Relaxed structures: Hf3Sb2S3

Films of Hf3Sb2S3 with (10-10) faces were cut to different thicknesses. Each has the bulk's composition, and bare surfaces. Indices refer to the conventional cell of the ordered crystal (P-62m). The in-plane lattice was held at the bulk's, and all atoms relaxed.

The (10-10) surface of Hf3Sb2S3 (P-62m), 6.2 Å film, relaxed in PBEsol (VASP):
8
Lattice="3.9366 0 0 0 7.2108 0 0 0 17.8562" pbc="T T F"
Hf 1.968 2.183 6.705
Sb 0 0.095 6.787
S 1.968 4.482 7.182
S 1.968 1.766 8.928
Hf 1.968 6.346 8.928
S 1.968 4.482 10.674
Sb 0 0.095 11.069
Hf 1.968 2.183 11.152

The (10-10) surface of Hf3Sb2S3 (P-62m), 18.7 Å film, relaxed in PBEsol (VASP):
24
Lattice="3.9366 0 0 0 7.2108 0 0 0 30.3456" pbc="T T F"
Sb 0 0.101 6.541
Hf 1.968 2.124 6.853
S 1.968 4.473 7.056
Hf 1.968 6.347 8.693
S 1.968 1.704 9.097
S 1.968 4.55 10.457
Sb 0 7.208 10.908
Hf 1.968 2.246 11.47
Hf 1.968 5.834 12.695
Sb 0 3.653 13.115
S 1.968 0.919 13.607
Hf 1.968 2.824 15.173
S 1.968 5.385 15.173
S 1.968 0.919 16.738
Sb 0 3.653 17.23
Hf 1.968 5.834 17.651
Hf 1.968 2.246 18.876
Sb 0 7.208 19.437
S 1.968 4.55 19.889
S 1.968 1.704 21.248
Hf 1.968 6.347 21.653
S 1.968 4.473 23.29
Hf 1.968 2.124 23.493
Sb 0 0.101 23.805
